Relaxed structures: RaAuSeF

Biaxial strain was applied to RaAuSeF in the (110) plane. Positive strain is tensile. Indices refer to the conventional cell of the ordered crystal (P4/nmm). The atoms and the rest of the lattice relaxed, so that the only stress is the imposed one.

RaAuSeF (P4/nmm), relaxed in HSE06:
{"group": "P4/nmm", "origin": 2, "cell": {"a": 4.469, "c": 9.43}, "sites": [["Au", "2a", 0.25, 0.75, 0], ["F", "2b", 0.25, 0.75, 0.5], ["Ra", "2c", 0.25, 0.25, 0.6669], ["Se", "2c", 0.25, 0.25, 0.1726]]}

RaAuSeF (P4/nmm), -0.5% biaxial strain in the (110) plane, relaxed in HSE06:
{"group": "Cmme", "cell": {"a": 6.288, "b": 6.36, "c": 9.382}, "sites": [["Au", "4a", 0.25, 0, 0], ["F", "4b", 0.25, 0, 0.5], ["Ra", "4g", 0, 0.25, 0.333], ["Se", "4g", 0, 0.25, 0.8272]]}

RaAuSeF (P4/nmm), -0.5% biaxial strain in the (110) plane, relaxed in PBEsol:
{"group": "Cmme", "cell": {"a": 6.221, "b": 6.294, "c": 9.167}, "sites": [["Au", "4a", 0.25, 0, 0], ["F", "4b", 0.25, 0, 0.5], ["Ra", "4g", 0, 0.25, 0.3309], ["Se", "4g", 0, 0.25, 0.8254]]}

RaAuSeF (P4/nmm), -0.5% biaxial strain in the (110) plane, relaxed in r2SCAN:
{"group": "Cmme", "cell": {"a": 6.309, "b": 6.386, "c": 9.303}, "sites": [["Au", "4a", 0.25, 0, 0], ["F", "4b", 0.25, 0, 0.5], ["Ra", "4g", 0, 0.25, 0.3329], ["Se", "4g", 0, 0.25, 0.8255]]}

RaAuSeF (P4/nmm), -1% biaxial strain in the (110) plane, relaxed in HSE06:
{"group": "Cmme", "cell": {"a": 6.257, "b": 6.403, "c": 9.335}, "sites": [["Au", "4a", 0.25, 0, 0], ["F", "4b", 0.25, 0, 0.5], ["Ra", "4g", 0, 0.25, 0.3329], ["Se", "4g", 0, 0.25, 0.827]]}

RaAuSeF (P4/nmm), -1% biaxial strain in the (110) plane, relaxed in PBEsol:
{"group": "Cmme", "cell": {"a": 6.189, "b": 6.337, "c": 9.121}, "sites": [["Au", "4a", 0.25, 0, 0], ["F", "4b", 0.25, 0, 0.5], ["Ra", "4g", 0, 0.25, 0.3308], ["Se", "4g", 0, 0.25, 0.8252]]}

RaAuSeF (P4/nmm), -1% biaxial strain in the (110) plane, relaxed in r2SCAN:
{"group": "Cmme", "cell": {"a": 6.278, "b": 6.431, "c": 9.256}, "sites": [["Au", "4a", 0.25, 0, 0], ["F", "4b", 0.25, 0, 0.5], ["Ra", "4g", 0, 0.25, 0.3328], ["Se", "4g", 0, 0.25, 0.8253]]}

RaAuSeF (P4/nmm), -1.5% biaxial strain in the (110) plane, relaxed in HSE06:
{"group": "Cmme", "cell": {"a": 6.225, "b": 6.447, "c": 9.288}, "sites": [["Au", "4a", 0.25, 0, 0], ["F", "4b", 0.25, 0, 0.5], ["Ra", "4g", 0, 0.25, 0.3329], ["Se", "4g", 0, 0.25, 0.8269]]}

RaAuSeF (P4/nmm), -1.5% biaxial strain in the (110) plane, relaxed in PBEsol:
{"group": "Cmme", "cell": {"a": 6.158, "b": 6.384, "c": 9.075}, "sites": [["Au", "4a", 0.25, 0, 0], ["F", "4b", 0.25, 0, 0.5], ["Ra", "4g", 0, 0.25, 0.3308], ["Se", "4g", 0, 0.25, 0.8251]]}

RaAuSeF (P4/nmm), -1.5% biaxial strain in the (110) plane, relaxed in r2SCAN:
{"group": "Cmme", "cell": {"a": 6.246, "b": 6.478, "c": 9.209}, "sites": [["Au", "4a", 0.25, 0, 0], ["F", "4b", 0.25, 0, 0.5], ["Ra", "4g", 0, 0.25, 0.3328], ["Se", "4g", 0, 0.25, 0.8253]]}

RaAuSeF (P4/nmm), -1.5% biaxial strain in the (110) plane, other dimensions held, relaxed in HSE06:
{"group": "Cmme", "cell": {"a": 6.225, "b": 6.32, "c": 9.288}, "sites": [["Au", "4a", 0.25, 0, 0], ["F", "4b", 0.25, 0, 0.5], ["Ra", "4g", 0, 0.25, 0.3323], ["Se", "4g", 0, 0.25, 0.8251]]}

RaAuSeF (P4/nmm), -1.5% biaxial strain in the (110) plane, other dimensions held, relaxed in PBEsol:
{"group": "Cmme", "cell": {"a": 6.158, "b": 6.252, "c": 9.075}, "sites": [["Au", "4a", 0.25, 0, 0], ["F", "4b", 0.25, 0, 0.5], ["Ra", "4g", 0, 0.25, 0.3302], ["Se", "4g", 0, 0.25, 0.8229]]}

RaAuSeF (P4/nmm), -1.5% biaxial strain in the (110) plane, other dimensions held, relaxed in r2SCAN:
{"group": "Cmme", "cell": {"a": 6.246, "b": 6.341, "c": 9.209}, "sites": [["Au", "4a", 0.25, 0, 0], ["F", "4b", 0.25, 0, 0.5], ["Ra", "4g", 0, 0.25, 0.3322], ["Se", "4g", 0, 0.25, 0.8232]]}
